Relaxed point defects in HfAl2O5 (Pbam)

Each is one defect in a periodic cell, named by the atoms that it adds and removes. Nearby atoms may have rearranged, and its site needn't be the most stable one. Unless it was free, the lattice is the bulk crystal's, which may come from another functional.

One interstitial Cu atom (Al32CuHf16O80, charge +1), loosely relaxed in r2SCAN:
129
Lattice="0 0 10.9897 -6.9255 -8.0592 5.4948 6.9255 -8.0592 5.4948" pbc="T T T"
O -0.943 -3.275 2.745
Al 0.764 -1.271 2.745
O 3.51 -4.235 4.034
O -3.426 -3.99 4.004
Al 0.067 -4.043 4.077
O -0.807 -5.733 4.164
O 0.994 -2.39 4.162
O -2.251 -7.633 5.465
O 4.512 -7.388 5.512
Hf 0.888 -6.676 5.5
Hf -2.447 -5.387 5.462
Hf 4.515 -5.369 5.522
O 1.153 -4.557 5.515
O -1.125 -3.513 5.466
Hf -0.915 -1.416 5.486
O -2.873 -9.862 6.797
O 4.362 -9.69 6.78
O 2.396 -6.501 6.843
O -3.892 -6.174 6.822
O -0.884 -5.709 6.822
O 0.826 -2.319 6.786
Al -3.412 -8.057 6.874
Al 3.405 -8.069 6.885
Al -0.011 -4.017 6.911
O 6.803 -8.165 6.969
O -0.015 -8.097 6.951
O 3.492 -4.157 6.972
O -1.068 -11.455 8.239
Al -2.728 -11.043 8.239
Al 4.324 -10.826 8.24
Al 0.773 -9.256 8.24
O 2.46 -8.891 8.24
O -4.661 -8.396 8.239
O -2.326 -7.698 8.24
O 4.347 -7.26 8.239
Al -0.817 -6.906 8.24
Cu -5.491 -6.653 8.235
Al 2.596 -5.338 8.24
Al -3.996 -4.879 8.24
O 1.033 -4.624 8.24
O -1.08 -3.389 8.24
Al 0.801 -1.174 8.239
O 6.806 -8.162 9.514
O -0.014 -8.097 9.528
O 3.492 -4.158 9.507
Al -0.005 -12.086 9.569
Al -3.413 -8.059 9.605
Al 3.407 -8.07 9.594
O 2.397 -6.501 9.636
Al -0.011 -4.016 9.568
O -0.746 -13.773 9.693
O 0.75 -10.413 9.689
O -2.874 -9.864 9.683
O 4.364 -9.69 9.699
O -3.896 -6.177 9.659
O -0.885 -5.707 9.657
O 0.827 -2.318 9.693
Hf 0.963 -14.74 10.876
Hf 2.432 -10.727 10.907
O 1.183 -12.622 10.976
O -1.157 -11.596 10.997
Hf -4.409 -10.75 10.996
Hf -0.971 -9.461 11.026
O 2.347 -8.703 11.004
O -4.651 -8.462 10.969
O -2.251 -7.634 11.014
O 4.512 -7.388 10.967
Hf 0.888 -6.677 10.978
Hf -2.448 -5.388 11.017
Hf 4.515 -5.369 10.956
O 1.153 -4.557 10.964
O -1.124 -3.512 11.014
Hf -0.915 -1.416 10.994
O -0.75 -13.806 12.297
O 0.801 -10.454 12.287
O -2.703 -9.815 12.294
O -4.25 -6.347 12.293
O -0.808 -5.732 12.315
O 0.995 -2.391 12.318
Al 0.033 -12.123 12.385
O 3.455 -11.765 12.436
O 4.616 -9.467 12.376
Al -3.461 -8.071 12.399
Al 3.447 -8.031 12.377
O 2.331 -6.564 12.356
O 3.51 -4.234 12.444
Al 0.067 -4.042 12.402
O -0.027 -8.156 12.471
O -3.425 -3.991 12.474
Al -0.903 -14.999 13.735
O 1.159 -12.798 13.734
O -1.012 -11.519 13.734
Al -2.654 -11.001 13.735
Al 4.319 -10.606 13.734
Al 0.858 -9.306 13.735
O 2.579 -8.97 13.734
O -4.516 -8.669 13.735
O -2.418 -7.444 13.735
O 4.338 -7.086 13.734
Al -0.789 -6.93 13.734
Al 2.649 -5.417 13.734
Al -4.233 -5.177 13.734
O 1.089 -4.663 13.734
O 3.456 -11.767 15.034
O -0.028 -8.157 14.998
Al 0.033 -12.123 15.084
O 4.615 -9.468 15.094
Al -3.462 -8.07 15.071
Al 3.447 -8.031 15.092
O 2.331 -6.564 15.111
O -0.751 -13.805 15.17
O 0.802 -10.454 15.183
O -2.705 -9.815 15.176
O -4.251 -6.347 15.176
Hf -0.973 -9.462 16.445
O 1.183 -12.622 16.492
O -1.157 -11.596 16.472
Hf -4.409 -10.75 16.474
O 2.346 -8.702 16.464
O -4.652 -8.459 16.501
Hf 0.965 -14.74 16.589
Hf 2.433 -10.727 16.563
O -0.746 -13.773 17.774
O 0.752 -10.413 17.781
Al -0.005 -12.086 17.899
O 0.021 -16.056 17.969
Al -0.855 -14.909 19.228
O 1.069 -12.688 19.229
O 0.019 -16.056 20.489

One interstitial Cu atom (Al32CuHf16O80, charge +3), loosely relaxed in r2SCAN:
129
Lattice="0 0 10.9897 -6.9255 -8.0592 5.4948 6.9255 -8.0592 5.4948" pbc="T T T"
O -0.914 -3.249 2.675
Al 0.672 -1.391 2.657
O 3.51 -4.13 4.02
O -0.798 -5.684 4.115
Al 0.066 -3.99 4.063
O 0.819 -2.235 4.224
Hf -2.351 -5.357 5.41
Hf 4.469 -5.387 5.441
O -2.308 -7.515 5.513
O 4.527 -7.419 5.503
Hf 0.92 -6.677 5.492
O 1.187 -4.506 5.481
O -1.107 -3.501 5.473
Hf -0.959 -1.405 5.545
O 4.306 -9.714 6.699
O -2.844 -9.821 6.804
Al -3.453 -8.093 6.849
O -0.782 -5.732 6.767
O 0.918 -2.343 6.822
O -0.063 -8.164 6.948
Al 3.382 -8.079 6.868
O 2.323 -6.543 6.894
O -3.343 -4.091 6.92
Al 0.058 -4.029 6.905
O -4.436 -6.404 6.953
O 3.545 -4.213 6.958
O 6.729 -8.218 7.066
O -1.036 -11.401 8.25
Al -2.705 -11.017 8.216
Al 4.35 -10.781 8.195
O -2.435 -7.531 8.206
O 4.306 -7.255 8.184
Al -0.826 -6.912 8.202
Al 2.639 -5.335 8.235
O 1.058 -4.665 8.249
O -1.01 -3.363 8.208
Al 0.802 -9.29 8.259
O 2.5 -8.934 8.267
O -4.695 -8.502 8.264
Cu -5.517 -6.871 8.322
Al -4.079 -4.959 8.314
Al 0.814 -1.192 8.266
O 3.531 -11.943 9.5
O 4.657 -9.545 9.534
O -0.021 -8.082 9.484
O 3.435 -4.049 9.494
Al 0.008 -12.063 9.576
Al 3.469 -8.083 9.579
Al -3.403 -8.023 9.643
O -0.91 -5.705 9.626
Al 0.013 -4.035 9.558
O -0.794 -13.741 9.659
O -2.823 -9.785 9.65
O 2.564 -6.439 9.717
O -3.97 -6.202 9.723
O 0.827 -2.328 9.696
O 0.775 -10.396 9.76
Hf 0.953 -14.712 10.841
Hf -1.044 -9.441 10.935
Hf 4.415 -5.424 10.946
O 1.159 -4.598 10.944
O 1.177 -12.632 10.957
O -1.131 -11.544 11.011
Hf 2.461 -10.754 11.013
Hf -4.416 -10.724 11.012
O 2.357 -8.702 10.958
O -4.629 -8.453 11.003
O -2.239 -7.62 11.023
O 4.579 -7.489 11.002
Hf 0.932 -6.697 10.953
Hf -2.402 -5.394 11.037
O -1.126 -3.538 10.992
Hf -0.945 -1.412 10.958
O -0.731 -13.813 12.233
O 4.337 -9.722 12.246
O -2.796 -9.837 12.275
O -0.736 -5.788 12.3
O 1.019 -2.423 12.262
Al 0.037 -12.136 12.378
O -0.054 -8.306 12.439
Al -3.443 -8.078 12.431
Al 3.401 -8.069 12.384
O 2.343 -6.545 12.363
O -4.17 -6.326 12.353
O 3.512 -4.202 12.448
Al 0.099 -4.064 12.369
O 1.113 -10.651 12.476
O 6.885 -8.078 12.507
O -3.405 -3.993 12.468
Al -1.002 -14.861 13.696
O -0.955 -11.37 13.688
Al -2.644 -10.985 13.731
Al 4.345 -10.739 13.748
O 4.358 -7.175 13.698
Al -0.759 -6.972 13.72
Al 2.655 -5.356 13.729
O 1.11 -4.602 13.747
O 1.056 -12.992 13.822
Al 0.842 -9.365 13.763
O 2.498 -8.85 13.767
O -4.541 -8.581 13.765
O -2.388 -7.463 13.75
Al -4.199 -5.108 13.769
O 0.167 -15.689 15.006
O -1.132 -13.598 15.017
O 3.412 -11.786 14.993
O 4.593 -9.509 15.04
O -0.005 -8.121 15.008
Al -0.071 -12.11 15.114
Al -3.451 -8.033 15.087
Al 3.452 -8.03 15.077
O 0.786 -10.466 15.234
O -2.667 -9.756 15.181
O 2.485 -6.444 15.189
O -4.178 -6.268 15.244
Hf -4.378 -10.731 16.422
O 1.127 -12.669 16.48
O -1.179 -11.553 16.517
Hf -0.957 -9.467 16.462
O 2.316 -8.671 16.451
O -4.656 -8.492 16.473
Hf 2.44 -10.704 16.569
Hf 1.056 -14.713 16.759
O -0.751 -13.803 17.754
O 0.831 -10.462 17.818
Al -0.022 -12.098 17.903
Al -0.874 -14.92 19.225
O 1.062 -12.74 19.233
O 0.001 -16.052 20.505

One interstitial Cu atom (Al32CuHf16O80, charge -1), loosely relaxed in r2SCAN:
129
Lattice="0 0 10.9897 -6.9255 -8.0592 5.4948 6.9255 -8.0592 5.4948" pbc="T T T"
O -0.24 -0.312 1.444
O -0.937 -3.193 2.745
Al 0.739 -1.369 2.744
O 3.504 -4.136 4.015
O -3.426 -4.045 4.008
O -0.257 -0.332 4.034
Al 0.033 -4.032 4.093
O 1.084 -2.502 4.127
O -0.908 -5.655 4.175
O -2.277 -7.581 5.479
O 4.568 -7.499 5.481
Hf 0.963 -6.68 5.498
Hf -2.515 -5.411 5.483
Hf 4.471 -5.42 5.505
O 1.13 -4.605 5.512
O -1.114 -3.451 5.484
Hf -1.017 -1.374 5.574
O -2.687 -9.818 6.776
O 4.182 -9.754 6.764
O 2.581 -6.39 6.798
O -4.07 -6.296 6.818
O -0.911 -5.677 6.829
O 0.91 -2.368 6.792
Al -3.4 -8.11 6.882
Al 3.438 -8.042 6.903
Al 0.007 -4.019 6.896
O -0.011 -8.073 6.952
O 3.471 -4.058 6.969
O -1.001 -11.417 8.24
Al -2.656 -10.978 8.24
Al 4.286 -10.884 8.239
Al 0.794 -9.258 8.239
O -4.536 -8.702 8.238
O 2.394 -8.67 8.237
O -2.357 -7.598 8.237
O 4.467 -7.357 8.239
Al -0.817 -6.87 8.239
Al 2.644 -5.245 8.239
Al -4.164 -4.977 8.242
O 1.008 -4.71 8.239
O -0.996 -3.262 8.238
Al 0.805 -1.213 8.239
Cu -5.417 -6.888 8.26
O -0.012 -8.074 9.524
O 3.467 -4.055 9.512
Al 0.025 -12.106 9.582
Al -3.396 -8.109 9.597
Al 3.436 -8.044 9.575
O -0.911 -5.677 9.648
Al 0.006 -4.019 9.581
O -0.814 -13.774 9.688
O 0.879 -10.437 9.658
O -2.69 -9.82 9.704
O 4.17 -9.759 9.715
O 2.582 -6.391 9.679
O -4.042 -6.287 9.664
O 0.906 -2.367 9.687
O -4.627 -8.535 10.949
Hf -1.008 -1.377 10.907
O 1.169 -12.618 11.017
O -1.145 -11.565 10.979
Hf -4.386 -10.721 10.983
Hf 2.494 -10.664 10.952
Hf -0.969 -9.438 11.026
O 2.274 -8.572 10.986
O -2.271 -7.586 11.001
O 4.566 -7.504 10.997
Hf 0.962 -6.682 10.979
Hf -2.514 -5.407 10.995
Hf 4.469 -5.421 10.977
O 1.13 -4.606 10.966
O -1.117 -3.456 10.994
Hf 0.965 -14.737 11.076
O 0.739 -10.334 12.242
O -0.846 -13.764 12.287
O -2.644 -9.737 12.308
O 4.273 -9.655 12.315
O -4.271 -6.364 12.252
O 2.509 -6.43 12.31
O -0.91 -5.656 12.306
O 1.069 -2.497 12.344
Al 0 -12.065 12.394
O 3.507 -11.97 12.439
Al -3.476 -8.044 12.39
Al 3.408 -8.028 12.397
Al 0.03 -4.034 12.385
O 6.875 -8.096 12.471
O -0.026 -8.017 12.47
O 3.498 -4.129 12.466
O -3.432 -4.036 12.47
Al -0.767 -15.004 13.737
O 1.143 -12.457 13.734
O -1.051 -11.443 13.734
Al -2.675 -10.918 13.736
Al 4.291 -10.788 13.735
Al 0.765 -9.223 13.736
O 2.411 -8.756 13.736
O -4.517 -8.671 13.733
O -2.448 -7.382 13.736
O 4.427 -7.293 13.733
Al -0.826 -6.82 13.735
Al 2.634 -5.284 13.735
Al -4.249 -5.247 13.734
O 0.981 -4.79 13.733
O 3.498 -11.956 15.03
O 6.88 -8.093 15
O -0.028 -8.018 15.001
Al -0.002 -12.067 15.074
Al -3.479 -8.046 15.078
Al 3.412 -8.028 15.072
O -0.859 -13.762 15.179
O 0.739 -10.335 15.229
O -2.644 -9.737 15.163
O 4.287 -9.649 15.151
O -4.281 -6.368 15.215
O 2.505 -6.434 15.155
Hf 0.965 -14.737 16.394
Hf -0.968 -9.441 16.446
O 1.166 -12.622 16.451
O -1.148 -11.566 16.491
Hf -4.386 -10.721 16.488
Hf 2.492 -10.663 16.519
O 2.278 -8.575 16.482
O -4.627 -8.54 16.518
O -0.819 -13.774 17.783
O 0.875 -10.438 17.81
Al 0.023 -12.108 17.886
Al -0.819 -14.935 19.23
O 1.05 -12.768 19.228

One interstitial Cu atom (Al32CuHf16O80, atomic moments summing to 0.8 μB), loosely relaxed in r2SCAN:
129
Lattice="0 0 10.9897 -6.9255 -8.0592 5.4948 6.9255 -8.0592 5.4948" pbc="T T T"
O -0.95 -3.275 2.742
Al 0.76 -1.28 2.751
O 3.496 -4.19 4.013
Al 0.061 -4.035 4.084
O -0.8 -5.734 4.161
O 0.954 -2.38 4.185
O -2.212 -7.652 5.469
O 4.519 -7.46 5.51
Hf 0.9 -6.689 5.51
Hf -2.415 -5.361 5.463
Hf 4.47 -5.415 5.512
O 1.16 -4.549 5.512
O -1.13 -3.516 5.489
Hf -0.894 -1.385 5.508
O -2.826 -9.85 6.785
O 4.23 -9.726 6.772
O 2.432 -6.466 6.841
O -0.815 -5.726 6.819
O 0.843 -2.322 6.798
Al -3.383 -8.055 6.877
Al 3.382 -8.06 6.912
O -3.705 -6.13 6.877
Al 0.018 -4.017 6.918
O -0.022 -8.123 6.967
O 3.474 -4.129 6.969
O 6.609 -8.348 7.082
Cu -5.539 -6.695 7.811
O -1.044 -11.432 8.212
Al -2.709 -11.029 8.23
Al 0.778 -9.272 8.243
O -4.645 -8.436 8.21
Al 0.8 -1.182 8.245
Al 4.321 -10.815 8.256
O 2.443 -8.847 8.282
O -2.321 -7.695 8.269
O 4.339 -7.252 8.266
Al -0.811 -6.908 8.254
Al 2.614 -5.33 8.259
Al -4.038 -4.936 8.266
O 1.046 -4.627 8.256
O -1.044 -3.357 8.253
O 3.472 -11.982 9.507
O -0.012 -8.095 9.54
O 3.516 -4.166 9.506
Al -0.032 -12.097 9.562
Al -3.452 -8.069 9.595
Al 3.415 -8.06 9.613
O 6.881 -8.094 9.585
Al 0.005 -4.007 9.585
O -0.799 -13.781 9.667
O 0.736 -10.421 9.688
O -2.84 -9.853 9.682
O 4.429 -9.645 9.687
O 2.393 -6.496 9.653
O -4.074 -6.268 9.68
O -0.895 -5.695 9.658
O 0.893 -2.333 9.694
Hf 1.015 -14.718 10.725
Hf 2.399 -10.73 10.93
O 1.16 -12.632 10.967
O -1.179 -11.601 10.98
Hf -4.395 -10.749 10.993
Hf -0.987 -9.461 11.01
O 2.365 -8.713 11.014
O -4.637 -8.512 10.983
O -2.273 -7.619 10.999
O 4.519 -7.383 10.988
Hf 0.885 -6.669 10.99
Hf -2.493 -5.412 11.007
Hf 4.548 -5.366 10.958
O 1.151 -4.563 10.972
O -1.103 -3.467 11.02
Hf -0.992 -1.386 10.984
O -0.899 -13.775 12.326
O 0.757 -10.448 12.263
O -2.712 -9.81 12.297
O -4.226 -6.35 12.292
O -0.826 -5.714 12.306
Al -0.009 -12.143 12.38
O 4.637 -9.461 12.422
Al -3.466 -8.073 12.4
Al 3.445 -8.028 12.39
O 2.338 -6.545 12.361
O 3.526 -4.225 12.439
Al 0.066 -4.026 12.401
O 1.073 -2.42 12.354
O 3.401 -11.724 12.488
O -0.03 -8.14 12.453
O -3.394 -4.018 12.476
Al -0.9 -15.001 13.742
O 1.143 -12.772 13.705
O -1.001 -11.471 13.748
Al -2.653 -11 13.732
Al 4.323 -10.661 13.729
Al 0.829 -9.308 13.718
O 2.515 -8.894 13.713
O -2.385 -7.488 13.717
O 4.341 -7.127 13.747
Al -0.779 -6.918 13.721
Al 2.646 -5.382 13.727
Al -4.207 -5.161 13.722
O 1.07 -4.676 13.74
O -4.537 -8.608 13.757
O -0.022 -8.151 14.99
O 6.801 -8.113 14.965
Al 0.068 -12.108 15.075
O 3.53 -11.932 15.07
Al -3.418 -8.068 15.069
Al 3.393 -8.031 15.092
O 2.388 -6.5 15.147
O -0.741 -13.782 15.168
O 0.869 -10.452 15.166
O -2.71 -9.817 15.172
O 4.362 -9.602 15.188
O -4.093 -6.292 15.183
Hf -0.963 -9.458 16.45
Hf 0.999 -14.739 16.518
O 1.206 -12.621 16.486
O -1.119 -11.572 16.469
Hf -4.401 -10.745 16.477
Hf 2.513 -10.685 16.529
O 2.273 -8.627 16.487
O -4.631 -8.424 16.484
O -0.753 -13.756 17.774
O 0.844 -10.434 17.792
Al 0.043 -12.088 17.888
O 0.044 -16.042 17.951
Al -0.863 -14.926 19.202
O 1.073 -12.727 19.248

One interstitial Cu atom (Al32CuHf16O80, charge +2, atomic moments summing to 1 μB), loosely relaxed in r2SCAN:
129
Lattice="0 0 10.9897 -6.9255 -8.0592 5.4948 6.9255 -8.0592 5.4948" pbc="T T T"
O -0.948 -3.287 2.692
Al 0.733 -1.332 2.694
O 3.501 -4.136 4.021
O -0.842 -5.689 4.134
Al 0.038 -4.005 4.071
O 0.841 -2.284 4.214
Hf -2.406 -5.369 5.441
O -2.295 -7.544 5.499
O 4.526 -7.412 5.509
Hf 0.91 -6.674 5.493
Hf 4.493 -5.382 5.453
O 1.167 -4.527 5.487
O -1.121 -3.493 5.476
Hf -0.939 -1.379 5.503
O 4.314 -9.71 6.716
O -2.811 -9.824 6.793
O -0.817 -5.722 6.782
O 0.91 -2.345 6.819
Al -3.448 -8.083 6.865
O -0.054 -8.15 6.947
Al 3.382 -8.076 6.871
O 2.322 -6.541 6.89
O -4.335 -6.362 6.891
O -3.375 -3.995 6.933
Al 0.035 -4.021 6.903
O 6.764 -8.2 7.04
O 3.529 -4.207 6.958
O -1.037 -11.419 8.244
Al -2.698 -11.01 8.222
Al 4.333 -10.795 8.206
O -2.404 -7.545 8.215
O 4.312 -7.246 8.191
Al -0.815 -6.905 8.212
Al 2.626 -5.336 8.235
O 1.048 -4.658 8.247
O -1.016 -3.365 8.22
Al 0.796 -9.283 8.252
O 2.488 -8.916 8.262
O -4.632 -8.535 8.263
Cu -5.515 -6.846 8.336
Al -4.088 -4.955 8.287
Al 0.812 -1.191 8.265
O 3.504 -11.957 9.505
O -0.012 -8.078 9.494
O 3.448 -4.073 9.498
Al 0.012 -12.071 9.575
O 4.595 -9.565 9.555
Al 3.454 -8.074 9.58
Al -3.403 -8.047 9.622
O -0.901 -5.703 9.637
Al 0.009 -4.031 9.564
O -0.788 -13.743 9.667
O 0.771 -10.399 9.739
O -2.78 -9.8 9.669
O 2.532 -6.444 9.705
O -3.987 -6.214 9.71
O 0.832 -2.329 9.7
Hf 0.993 -14.714 10.876
Hf 4.441 -5.411 10.943
O 1.182 -12.624 10.965
O -1.133 -11.561 11.01
Hf -4.418 -10.733 11.011
Hf 2.454 -10.733 11.008
Hf -1.025 -9.451 10.956
O 2.354 -8.69 10.965
O -4.629 -8.476 10.993
O -2.247 -7.618 11.017
O 4.567 -7.464 10.994
Hf 0.925 -6.692 10.968
Hf -2.421 -5.395 11.019
O 1.155 -4.587 10.956
O -1.127 -3.527 10.995
Hf -0.936 -1.408 10.965
O -0.735 -13.811 12.252
O -2.776 -9.836 12.275
O 4.395 -9.667 12.259
O -4.206 -6.344 12.334
O -0.766 -5.77 12.297
O 1.004 -2.415 12.288
Al 0.041 -12.129 12.392
O 1.018 -10.574 12.408
O -0.045 -8.247 12.443
Al -3.451 -8.083 12.419
Al 3.421 -8.058 12.383
O 2.353 -6.541 12.365
Al 0.079 -4.055 12.381
O 6.899 -8.067 12.504
O 3.506 -4.196 12.45
O -3.414 -4.002 12.464
Al -0.976 -14.9 13.707
O -0.979 -11.395 13.699
Al -2.655 -10.987 13.731
Al 4.344 -10.72 13.736
O -2.394 -7.471 13.736
O 4.37 -7.166 13.708
Al -0.775 -6.948 13.724
Al 2.646 -5.356 13.733
O 1.072 -12.908 13.802
Al 0.842 -9.335 13.755
O 2.516 -8.87 13.757
O -4.532 -8.611 13.759
Al -4.209 -5.129 13.755
O 1.084 -4.633 13.752
O 0.097 -15.866 15.019
O 3.433 -11.803 15.002
O -0.004 -8.108 15.001
O -1.035 -13.652 15.059
Al -0.04 -12.107 15.097
O 4.595 -9.508 15.052
Al -3.447 -8.047 15.079
Al 3.456 -8.03 15.078
O 0.789 -10.451 15.219
O -2.672 -9.771 15.177
O 2.464 -6.462 15.178
O -4.18 -6.288 15.213
Hf -4.386 -10.734 16.441
O 2.324 -8.676 16.449
O 1.141 -12.661 16.481
O -1.169 -11.564 16.504
Hf -0.972 -9.464 16.462
O -4.645 -8.504 16.477
Hf 2.44 -10.709 16.556
Hf 1.026 -14.729 16.706
O -0.748 -13.801 17.756
O 0.825 -10.456 17.81
Al -0.012 -12.1 17.899
Al -0.854 -14.919 19.234
O 1.062 -12.736 19.233
O 0.018 -16.052 20.513
